Computed properties of Ti3Cr5 (Cmmm)

Ti3Cr5 was modelled from V3Cr5 (Cmmm; itself a constructed crystal) by replacing V by Ti.

How was it computed?
VASP relaxed the cell in PBEsol, with PBE PAW potentials (Ti_sv, Cr_pv), a 500 eV cutoff, Gaussian smearing of 0.1 eV. A copy was also relaxed with the machine-learned potential PET-OMat-S.

Computing times, on virtual CPUs of a shared AMD EPYC server
Method | k-points | One run
PBEsol (VASP) | 8×8×9 | not given
MGGAC (VASP) | 8×8×9 | not given
r2SCAN (Quantum ESPRESSO) | 8×8×9 | 9.5 min on 12 CPUs
PET-OMat-S | n/a | under 1 s on 1 CPU
One run is the wall time to compute the 8-atom cell from scratch, at fixed geometry with those k-points, plus any analysis of its bands, orbitals and charges, which differs between methods.

The properties listed below are for a state with no moment on Cr. The density of states is a broadened average over interpolated bands, and can be 20% or more from the value at the Fermi level itself.

Where are the atoms?
Orthorhombic, Cmmm (No. 65), with a = 5.892 Å, b = 8.363 Å, c = 4.134 Å
Ti 2a (0, 0, 0), 4j (0, 0.249, 1/2)
Cr 2b (0, 1/2, 0), 4e (1/4, 1/4, 0), 4h (0.267, 0, 1/2)

What does the calculation predict?
Formation energy (eV/atom): PBEsol gives 0.077, PET-OMat-S gives 0.071
Volume per atom (Å³): PBEsol gives 12.73, PET-OMat-S gives 13.53
Bulk modulus (GPa): PET-OMat-S gives 105
Density of states at E_F (states/eV per atom): PBEsol gives 1.54

It has no band gap in PBEsol, and the states at the Fermi level are mainly Cr d.

What is known of its stability?
At 0 K, PET-OMat-S finds no imaginary vibration in a supercell of 64 atoms. In PBEsol it is unstable against its elements.